Relaxed structures: Pm-3m CoGa(110) on P-6m2 WC(10-10)

3 cells of CoGa(110) on 4 of WC(10-10), with [001] along [0001]; the film is strained by −0.1% and −3.4% in the plane and +1.2% along its normal. The learned potential PET-MAD placed the film on the substrate, for up to three pairs of terminations. DFT then relaxed up to 6 Å on each side of the interface, with the rest of the substrate held and the rest of the film rigid, and the same atoms of each slab alone.

The interface (20 C, 18 Co, 18 Ga and 20 W atoms), relaxed in r2SCAN+rVV10:
76
Lattice="2.8329 0 0 0 11.6196 0 0 0 36" pbc="T T F"
W 2.83 0 6.565
W 2.83 2.905 6.565
W 2.83 5.809 6.565
W 2.83 8.714 6.565
C 1.413 1.452 7.291
C 1.413 4.357 7.291
C 1.413 7.262 7.291
C 1.413 10.167 7.291
W 2.831 1.453 8.996
W 2.831 4.357 8.996
W 2.831 7.262 8.996
W 2.831 10.167 8.996
C 1.411 0 9.852
C 1.411 2.905 9.852
C 1.411 5.81 9.852
C 1.411 8.715 9.852
W 0 0 11.526
W 0 2.905 11.526
W 0 5.81 11.526
W 0 8.715 11.526
C 1.416 1.453 12.364
C 1.416 4.357 12.364
C 1.416 7.262 12.364
C 1.416 10.167 12.364
W 0 1.454 14.042
W 0 4.355 14.042
W 0 7.252 14.038
W 0 10.178 14.038
C 1.417 2.905 14.849
C 1.417 0.01 14.889
C 1.417 5.8 14.889
C 1.417 8.715 14.856
W 0.001 2.905 16.524
W 0.001 8.715 16.507
W 0.001 5.815 16.581
W 0.001 11.614 16.581
C 1.417 7.266 17.219
C 1.417 10.164 17.218
C 1.417 1.518 17.343
C 1.417 4.292 17.343
Co 1.42 2.904 18.932
Ga 0.005 0.964 19.148
Ga 0.005 4.844 19.148
Co 1.422 6.816 19.055
Co 1.422 10.611 19.054
Ga 0.006 8.714 19.313
Ga 0.006 2.904 21.097
Co 1.422 0.979 21.161
Co 1.422 4.83 21.162
Ga 0.006 6.764 21.158
Ga 0.006 10.665 21.158
Co 1.423 8.714 21.265
Ga 0.006 0.977 23.201
Co 1.423 2.904 23.168
Ga 0.006 4.832 23.201
Co 1.423 6.766 23.198
Ga 0.006 8.714 23.24
Co 1.423 10.663 23.198
Co 1.423 0.968 25.211
Ga 0.006 2.905 25.236
Co 1.423 4.841 25.211
Ga 0.006 6.778 25.236
Co 1.423 8.714 25.211
Ga 0.006 10.651 25.236
Co 1.422 2.903 27.206
Co 1.422 6.776 27.206
Co 1.422 10.649 27.206
Ga 0.006 0.966 27.252
Ga 0.006 4.84 27.252
Ga 0.006 8.713 27.252
Co 1.422 0.968 29.151
Co 1.422 4.841 29.151
Co 1.422 8.714 29.151
Ga 0.005 2.905 29.486
Ga 0.005 6.778 29.486
Ga 0.005 10.652 29.486

The strained slab of Pm-3m CoGa(110) alone (18 Co and 18 Ga atoms), relaxed in r2SCAN+rVV10:
36
Lattice="2.8329 0 0 0 11.6196 0 0 0 24" pbc="T T F"
Ga 0.008 0.973 6.736
Ga 0.007 4.846 6.733
Ga 0.008 8.718 6.733
Co 1.425 2.909 7.066
Co 1.425 6.782 7.067
Co 1.426 10.655 7.066
Co 1.426 0.97 9.011
Ga 0.009 2.907 8.966
Co 1.426 4.843 9.012
Ga 0.009 6.78 8.967
Co 1.425 8.716 9.013
Ga 0.009 10.653 8.965
Ga 0.01 0.971 10.981
Co 1.427 2.908 11.006
Ga 0.01 4.844 10.982
Co 1.426 6.78 11.006
Ga 0.009 8.718 10.982
Co 1.426 10.655 11.006
Co 1.427 0.972 12.992
Ga 0.01 2.909 13.017
Co 1.427 4.845 12.992
Ga 0.01 6.782 13.017
Co 1.427 8.718 12.992
Ga 0.01 10.655 13.017
Ga 0.009 0.97 15.033
Co 1.426 2.907 14.987
Ga 0.009 4.844 15.033
Co 1.426 6.78 14.987
Ga 0.009 8.717 15.033
Co 1.426 10.653 14.987
Co 1.426 0.972 16.932
Co 1.426 4.845 16.932
Co 1.426 8.718 16.932
Ga 0.009 2.909 17.267
Ga 0.009 6.782 17.267
Ga 0.009 10.656 17.267
